Relaxed surfaces of La3SbSe6 (Cmc21)

Miller indices refer to the conventional cell with roughly a = 11.6 Å, b = 14.5 Å, c = 7.3 Å. A slab's termination, or an adsorbate's site, needn't be the most stable one. Unless it was free, the lattice is the bulk crystal's, which may come from another functional.

A (110) slab (6 La, 2 Sb and 12 Se atoms), relaxed in r2SCAN+rVV10 with the first 8 atoms held:
20
Lattice="7.2903 0 0 0 9.2234 0 0 0 23.2884" pbc="T T F"
Sb 6.466 1.612 10.063
Se 5.114 8.699 10.787
La 6.603 6.041 10.894
Se 4.73 3.48 11.555
Se 1.085 3.704 11.734
La 2.958 1.142 12.395
Se 1.469 7.708 12.502
Sb 2.821 5.572 13.225
Se 5.187 1.737 7.816
Se 5.201 5.735 8.341
La 3.692 8.211 8.339
Se 1.557 6.301 8.939
La 3.108 3.855 9.137
Se 1.841 1.057 9.392
Se 5.486 6.127 13.896
La 6.753 3.329 14.152
Se 5.203 0.883 14.349
Se 1.556 1.449 14.948
La 0.047 8.196 14.95
Se 1.542 5.447 15.472

A (110) slab with O added as an adsorbate (6 La, 1 O, 2 Sb and 12 Se atoms), relaxed in r2SCAN+rVV10 with the first 11 atoms held:
21
Lattice="7.2903 0 0 0 9.2234 0 0 0 23.2884" pbc="T T F"
Se 5.187 1.737 6.566
Se 5.201 5.735 7.091
La 3.692 8.211 7.089
Se 1.557 6.301 7.689
La 3.108 3.855 7.887
Se 1.841 1.057 8.142
Sb 6.466 1.612 8.813
Se 5.114 8.699 9.537
La 6.603 6.041 9.644
Se 4.73 3.48 10.305
Se 1.085 3.704 10.484
Se 1.733 7.577 11
La 2.656 1.209 11.275
Sb 2.852 5.468 12.133
O 0.398 1.164 12.39
Se 5.538 6.183 12.599
La 6.763 3.215 12.793
La 0.181 8.328 13.356
Se 4.94 0.881 13.452
Se 2.731 1.031 14.241
Se 1.383 5.442 14.244

A (110) slab with O added as an adsorbate (6 La, 1 O, 2 Sb and 12 Se atoms), relaxed in r2SCAN+rVV10 with the first 11 atoms held:
21
Lattice="7.2903 0 0 0 9.2234 0 0 0 23.2884" pbc="T T F"
Se 5.187 1.737 6.566
Se 5.201 5.735 7.091
La 3.692 8.211 7.089
Se 1.557 6.301 7.689
La 3.108 3.855 7.887
Se 1.841 1.057 8.142
Sb 6.466 1.612 8.813
Se 5.114 8.699 9.537
La 6.603 6.041 9.644
Se 4.73 3.48 10.305
Se 1.085 3.704 10.484
Se 1.67 7.577 11.023
La 3.047 1.135 11.335
Sb 2.723 5.404 12.107
Se 5.482 6.298 12.537
La 6.626 3.554 12.89
O 1.766 0.678 13.202
Se 5.379 0.973 13.234
La 0.236 8.223 13.505
Se 1.885 2.438 13.946
Se 1.418 5.488 14.368

A (110) slab with O added as an adsorbate (6 La, 1 O, 2 Sb and 12 Se atoms), relaxed in r2SCAN+rVV10 with the first 11 atoms held:
21
Lattice="7.2903 0 0 0 9.2234 0 0 0 23.2884" pbc="T T F"
Se 5.187 1.737 6.566
Se 5.201 5.735 7.091
La 3.692 8.211 7.089
Se 1.557 6.301 7.689
La 3.108 3.855 7.887
Se 1.841 1.057 8.142
Sb 6.466 1.612 8.813
Se 5.114 8.699 9.537
La 6.603 6.041 9.644
Se 4.73 3.48 10.305
Se 1.085 3.704 10.484
La 2.911 1.199 11.214
Se 1.385 7.794 11.282
Sb 2.883 5.646 11.753
Se 5.478 6.204 12.656
La 6.589 3.389 12.833
Se 5.017 1.02 13.213
Se 1.471 1.696 13.727
La 7.236 8.409 13.853
Se 1.712 5.1 14.146
O 1.147 6.734 14.577

A (110) slab with S added as an adsorbate (6 La, 1 S, 2 Sb and 12 Se atoms), relaxed in r2SCAN+rVV10 with the first 11 atoms held:
21
Lattice="7.2903 0 0 0 9.2234 0 0 0 23.2884" pbc="T T F"
Se 5.187 1.737 6.566
Se 5.201 5.735 7.091
La 3.692 8.211 7.089
Se 1.557 6.301 7.689
La 3.108 3.855 7.887
Se 1.841 1.057 8.142
Sb 6.466 1.612 8.813
Se 5.114 8.699 9.537
La 6.603 6.041 9.644
Se 4.73 3.48 10.305
Se 1.085 3.704 10.484
La 2.866 1.195 11.023
Se 1.52 7.72 11.157
Sb 2.871 5.589 12.066
Se 5.509 0.633 12.471
Se 5.587 6.102 12.719
La 6.887 3.295 13.08
Se 1.874 1.483 13.672
La 0.263 8.221 13.795
Se 1.627 5.486 14.318
S 5.701 1.148 14.636

A (110) slab with S added as an adsorbate (6 La, 1 S, 2 Sb and 12 Se atoms), relaxed in r2SCAN+rVV10 with the first 11 atoms held:
21
Lattice="7.2903 0 0 0 9.2234 0 0 0 23.2884" pbc="T T F"
Se 5.187 1.737 6.566
Se 5.201 5.735 7.091
La 3.692 8.211 7.089
Se 1.557 6.301 7.689
La 3.108 3.855 7.887
Se 1.841 1.057 8.142
Sb 6.466 1.612 8.813
Se 5.114 8.699 9.537
La 6.603 6.041 9.644
Se 4.73 3.48 10.305
Se 1.085 3.704 10.484
Se 1.553 7.641 11.147
La 2.963 1.202 11.332
Sb 2.662 5.42 12.061
Se 5.418 6.241 12.517
La 6.581 3.469 12.901
Se 4.665 0.024 13.446
Se 1.067 1.352 13.582
La 0.12 7.932 13.68
S 4.279 2.219 13.838
Se 1.412 5.288 14.335

A (110) slab with S added as an adsorbate (6 La, 1 S, 2 Sb and 12 Se atoms), relaxed in r2SCAN+rVV10 with the first 11 atoms held:
21
Lattice="7.2903 0 0 0 9.2234 0 0 0 23.2884" pbc="T T F"
Se 5.187 1.737 6.566
Se 5.201 5.735 7.091
La 3.692 8.211 7.089
Se 1.557 6.301 7.689
La 3.108 3.855 7.887
Se 1.841 1.057 8.142
Sb 6.466 1.612 8.813
Se 5.114 8.699 9.537
La 6.603 6.041 9.644
Se 4.73 3.48 10.305
Se 1.085 3.704 10.484
La 2.93 1.236 11.174
Se 1.543 7.633 11.288
Sb 2.787 5.746 12.632
Se 5.328 6.256 12.558
La 6.655 3.367 12.824
Se 5.083 0.997 13.205
Se 1.493 1.631 13.704
La 7.268 8.38 13.737
S 2.355 6.779 14.876
Se 0.388 5.717 15.032

A (110) slab with S added as an adsorbate (6 La, 1 S, 2 Sb and 12 Se atoms), relaxed in r2SCAN+rVV10 with the first 11 atoms held:
21
Lattice="7.2903 0 0 0 9.2234 0 0 0 23.2884" pbc="T T F"
Se 5.187 1.737 6.566
Se 5.201 5.735 7.091
La 3.692 8.211 7.089
Se 1.557 6.301 7.689
La 3.108 3.855 7.887
Se 1.841 1.057 8.142
Sb 6.466 1.612 8.813
Se 5.114 8.699 9.537
La 6.603 6.041 9.644
Se 4.73 3.48 10.305
Se 1.085 3.704 10.484
Se 1.034 7.995 11.07
La 3.112 1.124 11.348
Sb 2.523 6.212 12.217
La 6.715 3.411 12.782
Se 5.512 0.947 13.143
S 3.324 8.05 13.539
Se 5.899 6.333 13.577
Se 1.792 2.052 13.819
La 0.53 8.681 13.947
Se 0.789 5.623 14.315

A (110) slab (6 La, 2 Sb and 12 Se atoms), relaxed in r2SCAN+rVV10 with the first 11 atoms held:
20
Lattice="7.2903 0 0 0 9.2234 0 0 0 23.2884" pbc="T T F"
Se 5.187 1.737 6.566
Se 5.201 5.735 7.091
La 3.692 8.211 7.089
Se 1.557 6.301 7.689
La 3.108 3.855 7.887
Se 1.841 1.057 8.142
Sb 6.466 1.612 8.813
Se 5.114 8.699 9.537
La 6.603 6.041 9.644
Se 4.73 3.48 10.305
Se 1.085 3.704 10.484
Se 1.464 7.8 11.066
La 2.993 1.204 11.198
Sb 2.71 5.637 12.022
Se 5.441 6.171 12.606
La 6.714 3.385 12.898
Se 5.156 0.965 13.19
La 0.02 8.254 13.566
Se 1.519 1.509 13.696
Se 1.449 5.565 14.252

A (110) slab with H added as an adsorbate (1 H, 6 La, 2 Sb and 12 Se atoms, net moment 1 μB), relaxed in r2SCAN+rVV10 with the first 10 atoms held:
21
Lattice="7.2903 0 0 0 9.2234 0 0 0 23.2884" pbc="T T F"
Se 5.187 1.737 6.566
Se 5.201 5.735 7.091
La 3.692 8.211 7.089
Se 1.557 6.301 7.689
La 3.108 3.855 7.887
Se 1.841 1.057 8.142
Sb 6.466 1.612 8.813
Se 5.114 8.699 9.537
La 6.603 6.041 9.644
Se 4.73 3.48 10.305
Se 1.108 3.732 10.624
Se 1.36 7.807 11.118
La 2.878 1.152 11.253
Sb 2.704 5.221 12.347
Se 5.297 6.105 12.633
La 6.494 3.308 12.949
H 3.313 3.678 12.947
Se 4.975 0.881 13.277
La 7.193 8.25 13.537
Se 1.348 1.497 13.748
Se 1.11 5.484 14.349

A (110) slab with H added as an adsorbate (1 H, 6 La, 2 Sb and 12 Se atoms, net moment 1 μB), relaxed in r2SCAN+rVV10 with the first 10 atoms held:
21
Lattice="7.2903 0 0 0 9.2234 0 0 0 23.2884" pbc="T T F"
Se 5.187 1.737 6.566
Se 5.201 5.735 7.091
La 3.692 8.211 7.089
Se 1.557 6.301 7.689
La 3.108 3.855 7.887
Se 1.841 1.057 8.142
Sb 6.466 1.612 8.813
Se 5.114 8.699 9.537
La 6.603 6.041 9.644
Se 4.73 3.48 10.305
Se 1.073 3.684 10.567
La 2.803 1.154 11.118
Se 1.419 7.795 11.067
Sb 2.927 5.101 12.252
Se 5.513 6.165 12.602
La 6.716 3.44 12.963
Se 5.089 0.784 13.2
La 0.236 7.995 13.591
Se 1.444 1.429 13.723
H 4.314 1.021 14.421
Se 1.407 5.362 14.407

A (110) slab with H added as an adsorbate (1 H, 6 La, 2 Sb and 12 Se atoms, net moment 1 μB), relaxed in r2SCAN+rVV10 with the first 10 atoms held:
21
Lattice="7.2903 0 0 0 9.2234 0 0 0 23.2884" pbc="T T F"
Se 5.187 1.737 6.566
Se 5.201 5.735 7.091
La 3.692 8.211 7.089
Se 1.557 6.301 7.689
La 3.108 3.855 7.887
Se 1.841 1.057 8.142
Sb 6.466 1.612 8.813
Se 5.114 8.699 9.537
La 6.603 6.041 9.644
Se 4.73 3.48 10.305
Se 1.056 3.685 10.448
La 2.829 1.242 11.171
H 4.273 6.602 11.336
Se 1.449 7.584 11.44
Se 5.203 6.278 12.45
La 6.52 3.443 12.805
Sb 2.033 5.664 13.179
Se 4.83 1.141 13.324
La 6.942 8.498 13.611
Se 1.298 1.615 13.67
Se 0.07 5.732 14.828
